Relaxed structures from a DFT study of Si on Au's site in Au (Fm-3m)

They can include metastable forms and reference structures, such as a clean host or a free molecule. Learned potentials proposed many of the starting structures, and made any amorphous part.

A periodic cell (Au215Si), relaxed in r2SCAN:
216
Lattice="0 12.3734 12.3734 12.3734 0 12.3734 12.3734 12.3734 0" pbc="T T T"
Au 4.107 4.107 -0.001
Au 6.187 6.187 -0.002
Au 8.267 8.267 -0.001
Si 12.371 12.371 0.338
Au 4.115 2.06 2.056
Au 2.06 4.115 2.056
Au 6.182 4.125 2.058
Au 4.125 6.182 2.058
Au 8.249 6.191 2.057
Au 6.191 8.249 2.057
Au 10.313 8.259 2.056
Au 8.259 10.313 2.056
Au 12.374 10.319 2.076
Au 10.319 12.374 2.076
Au 14.427 12.374 2.074
Au 12.374 14.427 2.074
Au 4.124 0 4.126
Au 6.185 2.065 4.123
Au 0 4.124 4.126
Au 4.125 4.125 4.123
Au 8.246 4.127 4.119
Au 2.065 6.185 4.123
Au 6.187 6.187 4.121
Au 10.308 6.189 4.123
Au 4.127 8.246 4.119
Au 8.248 8.248 4.123
Au 12.373 8.249 4.126
Au 6.189 10.308 4.123
Au 10.306 10.306 4.141
Au 14.44 10.307 4.141
Au 8.249 12.373 4.126
Au 10.307 14.44 4.141
Au 14.44 14.44 4.141
Au 12.374 12.374 4.183
Au 6.185 0 6.184
Au 4.131 2.067 6.193
Au 8.247 2.065 6.182
Au 2.067 4.131 6.193
Au 6.188 4.127 6.187
Au 10.309 4.126 6.182
Au 0 6.185 6.184
Au 4.127 6.188 6.187
Au 8.247 6.186 6.187
Au 12.373 6.189 6.184
Au 2.065 8.247 6.182
Au 6.186 8.247 6.187
Au 10.307 8.242 6.193
Au 4.126 10.309 6.182
Au 8.242 10.307 6.193
Au 12.373 10.301 6.204
Au 6.189 12.373 6.184
Au 10.301 12.373 6.204
Au 14.446 12.374 6.204
Au 12.374 14.446 6.204
Au 6.192 2.066 8.252
Au 4.128 4.128 8.254
Au 8.25 4.124 8.251
Au 2.066 6.192 8.252
Au 6.187 6.187 8.253
Au 10.308 6.181 8.252
Au 4.124 8.25 8.251
Au 8.245 8.245 8.254
Au 12.373 8.244 8.253
Au 16.502 8.245 8.254
Au 6.181 10.308 8.252
Au 10.308 10.308 8.256
Au 14.439 10.308 8.256
Au 8.244 12.373 8.253
Au 12.373 12.373 8.256
Au 16.503 12.373 8.253
Au 10.308 14.439 8.256
Au 14.439 14.439 8.256
Au 8.245 16.502 8.254
Au 12.373 16.503 8.253
Au 8.261 2.057 10.314
Au 6.192 4.124 10.315
Au 10.317 4.112 10.314
Au 4.124 6.192 10.315
Au 8.249 6.181 10.315
Au 12.373 6.186 10.306
Au 16.498 6.181 10.315
Au 6.181 8.249 10.315
Au 10.31 8.247 10.314
Au 14.437 8.247 10.314
Au 18.566 8.249 10.315
Au 2.057 8.261 10.314
Au 4.112 10.317 10.314
Au 8.247 10.31 10.314
Au 12.373 10.31 10.314
Au 16.5 10.31 10.314
Au 6.186 12.373 10.306
Au 10.31 12.373 10.314
Au 14.437 12.373 10.314
Au 18.561 12.373 10.306
Au 8.247 14.437 10.314
Au 12.373 14.437 10.314
Au 16.5 14.437 10.314
Au 6.181 16.498 10.315
Au 10.31 16.5 10.314
Au 14.437 16.5 10.314
Au 8.249 18.566 10.315
Au 12.373 18.561 10.306
Au 10.372 2.001 12.359
Au 8.266 4.107 12.373
Au 12.373 4.13 12.366
Au 6.187 6.187 12.372
Au 10.31 6.184 12.372
Au 14.437 6.184 12.373
Au 8.247 8.247 12.373
Au 12.373 8.246 12.373
Au 16.5 8.247 12.373
Au 4.107 8.266 12.373
Au 6.184 10.31 12.372
Au 10.311 10.311 12.373
Au 14.436 10.311 12.373
Au 18.562 10.31 12.372
Au 2.001 10.372 12.359
Au 4.13 12.373 12.366
Au 8.246 12.373 12.373
Au 12.373 12.373 12.374
Au 16.501 12.373 12.373
Au 20.616 12.373 12.366
Au 6.184 14.437 12.373
Au 10.311 14.436 12.373
Au 14.436 14.436 12.373
Au 18.562 14.437 12.372
Au 8.247 16.5 12.373
Au 12.373 16.501 12.373
Au 16.5 16.5 12.373
Au 10.31 18.562 12.372
Au 14.437 18.562 12.372
Au 12.373 20.616 12.366
Au 10.313 4.115 14.43
Au 8.249 6.182 14.431
Au 12.373 6.182 14.436
Au 6.182 8.249 14.431
Au 10.311 8.246 14.433
Au 14.436 8.246 14.433
Au 4.115 10.313 14.43
Au 8.246 10.311 14.433
Au 12.373 10.31 14.433
Au 16.5 10.311 14.433
Au 6.182 12.373 14.436
Au 10.31 12.373 14.433
Au 14.437 12.373 14.433
Au 18.565 12.373 14.436
Au 8.246 14.436 14.433
Au 12.373 14.437 14.433
Au 16.5 14.436 14.433
Au 20.632 14.434 14.43
Au 10.311 16.5 14.433
Au 14.436 16.5 14.433
Au 18.565 16.498 14.431
Au 12.373 18.565 14.436
Au 16.498 18.565 14.431
Au 14.434 20.632 14.43
Au 8.246 8.246 16.493
Au 12.373 8.244 16.493
Au 10.309 10.309 16.491
Au 14.438 10.309 16.491
Au 8.244 12.373 16.493
Au 12.373 12.373 16.491
Au 16.503 12.373 16.493
Au 10.309 14.438 16.491
Au 14.438 14.438 16.491
Au 18.562 14.439 16.496
Au 12.373 16.503 16.493
Au 16.501 16.501 16.492
Au 20.622 16.499 16.497
Au 14.439 18.562 16.496
Au 18.56 18.56 16.494
Au 22.682 18.558 16.496
Au 16.499 20.622 16.497
Au 18.558 22.682 16.496
Au 12.373 10.307 18.547
Au 10.307 12.373 18.547
Au 14.44 12.374 18.547
Au 12.374 14.44 18.547
Au 10.309 8.247 18.556
Au 8.247 10.309 18.556
Au 16.5 14.438 18.556
Au 20.616 14.44 18.567
Au 14.438 16.5 18.556
Au 18.559 16.5 18.56
Au 22.68 16.505 18.567
Au 16.5 18.559 18.56
Au 20.62 18.561 18.56
Au 14.44 20.616 18.567
Au 18.561 20.62 18.56
Au 16.505 22.68 18.567
Au 12.373 8.244 20.613
Au 10.311 10.311 20.613
Au 14.436 10.311 20.613
Au 8.244 12.373 20.613
Au 12.374 12.374 20.596
Au 16.503 12.373 20.613
Au 10.311 14.436 20.613
Au 14.436 14.436 20.614
Au 18.555 14.439 20.625
Au 12.373 16.503 20.613
Au 16.497 16.497 20.624
Au 14.439 18.555 20.625
Au 18.56 18.56 20.626
Au 22.681 18.565 20.625
Au 20.623 20.623 20.624
Au 18.565 22.681 20.625
Au 12.374 10.334 22.671
Au 10.334 12.374 22.671
Au 14.414 12.374 22.671
Au 12.374 14.414 22.671
Au 16.486 14.43 22.688
Au 14.43 16.486 22.688
Au 22.69 20.635 22.688
Au 20.635 22.69 22.688
Au 14.376 14.376 24.732
Au 22.747 22.747 24.733
